Relaxed structures: Zn0.0625Cd0.9375Se/Cd0.5Mg0.5Se0.5625Te0.4375 on Zn0.125Cd0.875Se(001)

Each layer is strained to the substrate's lattice, and an alloy is one quasirandom cell.

Bulk Cd0.5Mg0.5Se0.5625Te0.4375, strained in its (001) plane (8 Cd, 8 Mg, 9 Se and 7 Te atoms), relaxed in r2SCAN+rVV10:
32
Lattice="8.5659 0 0 0 8.5659 0 0 0 12.8854" pbc="T T T"
Cd 4.331 4.288 0.617
Cd 8.489 4.18 0.746
Mg 4.283 0.002 0.799
Cd 0.006 0.056 0.903
Se 6.343 0.03 2.321
Se 6.371 4.246 2.331
Se 2.232 8.56 2.346
Te 2.172 4.279 2.395
Cd 6.325 2.131 3.943
Cd 6.406 6.425 3.857
Mg 2.17 6.567 3.921
Cd 2.236 2.029 4.049
Te 0.019 6.555 5.611
Te 8.532 2.05 5.662
Se 4.312 2.058 5.689
Te 4.27 6.475 5.667
Mg 4.258 4.15 7.126
Cd 0.024 4.322 7.265
Mg 4.283 0.109 7.365
Mg 8.565 0 7.522
Se 2.186 0.041 8.911
Te 6.343 4.295 8.92
Se 6.378 8.553 8.872
Te 2.224 4.247 8.976
Mg 2.283 6.563 10.472
Mg 6.281 6.567 10.474
Mg 2.167 2.006 10.59
Cd 6.423 2.043 10.565
Te 8.557 6.46 12.016
Se 4.252 2.031 12.103
Se 0.047 2.063 12.056
Se 4.288 6.544 12.076

A superlattice of the two layers (36 Cd, 10 Mg, 37 Se, 11 Te and 2 Zn atoms), relaxed in r2SCAN:
96
Lattice="8.5659 0 0 0 8.5659 0 0 0 37.6898" pbc="T T T"
Cd 4.281 4.22 0.731
Cd 4.3 0.049 0.76
Cd 0.005 4.295 0.776
Zn 8.54 8.56 0.814
Se 2.039 0.007 2.19
Se 6.52 0.004 2.228
Se 2.159 4.27 2.301
Se 6.41 4.275 2.297
Cd 2.123 2.107 3.812
Cd 6.44 2.122 3.821
Cd 6.427 6.44 3.806
Cd 2.138 6.453 3.79
Se 4.28 2.133 5.348
Se 4.278 6.428 5.347
Se 0.001 2.14 5.377
Se 0.004 6.419 5.351
Cd 0.002 4.287 6.91
Cd 4.283 4.281 6.91
Cd 0.001 8.554 6.9
Cd 4.284 8.563 6.902
Se 2.14 8.563 8.44
Se 6.428 8.562 8.442
Se 2.133 4.28 8.468
Se 6.434 4.28 8.469
Cd 2.112 2.124 10.003
Cd 6.457 2.123 10.007
Cd 2.112 6.436 10.002
Cd 6.459 6.437 10.006
Se 4.282 2.145 11.505
Se 4.283 6.414 11.498
Se 0.005 2.033 11.608
Se 0.006 6.526 11.605
Cd 0.004 4.28 13.036
Cd 4.283 4.284 13.045
Zn 0.012 8.561 13.01
Cd 4.275 8.559 13.029
Se 2.024 8.555 14.446
Se 6.545 8.556 14.41
Se 2.143 4.288 14.586
Se 6.427 4.286 14.579
Cd 6.439 2.08 16.026
Cd 6.46 6.48 16.049
Cd 2.13 2.097 16.053
Cd 2.107 6.464 16.081
Se 4.297 2.048 17.58
Se 8.554 2.097 17.604
Se 4.298 6.525 17.581
Se 8.55 6.438 17.655
Cd 4.342 4.287 19.002
Mg 4.288 0.004 19.125
Cd 8.485 4.241 19.132
Cd 8.565 0.008 19.226
Se 6.339 0.016 20.654
Se 6.373 4.257 20.717
Se 2.231 8.56 20.66
Te 2.175 4.293 20.759
Cd 6.392 6.44 22.221
Cd 6.338 2.113 22.282
Mg 2.17 6.59 22.251
Cd 2.228 2.021 22.378
Te 0.026 6.559 23.944
Te 8.537 2.038 24.006
Se 4.31 2.051 24.015
Te 4.25 6.482 24.012
Mg 4.259 4.145 25.438
Cd 0.029 4.322 25.587
Mg 4.278 0.112 25.692
Mg -0.001 8.554 25.853
Se 2.187 0.041 27.232
Te 6.338 4.308 27.226
Se 6.373 8.552 27.183
Te 2.235 4.245 27.289
Mg 2.292 6.559 28.774
Mg 6.27 6.574 28.78
Mg 2.164 2.01 28.896
Cd 6.412 2.051 28.86
Se 0.043 2.064 30.334
Te 8.558 6.471 30.293
Se 4.244 2.037 30.404
Se 4.286 6.548 30.378
Cd 4.323 4.294 31.807
Cd 8.49 4.185 31.89
Mg 4.286 0.008 31.969
Cd 0.011 0.062 32.066
Se 2.232 0.013 33.515
Se 6.35 0.038 33.483
Se 6.389 4.243 33.487
Te 2.146 4.29 33.564
Cd 6.452 6.426 34.999
Cd 6.339 2.136 35.112
Mg 2.116 6.583 35.066
Cd 2.235 2.046 35.227
Te 4.266 6.428 36.727
Se 4.322 2.127 36.817
Te 0.013 6.542 36.824
Te 8.535 2.03 36.854
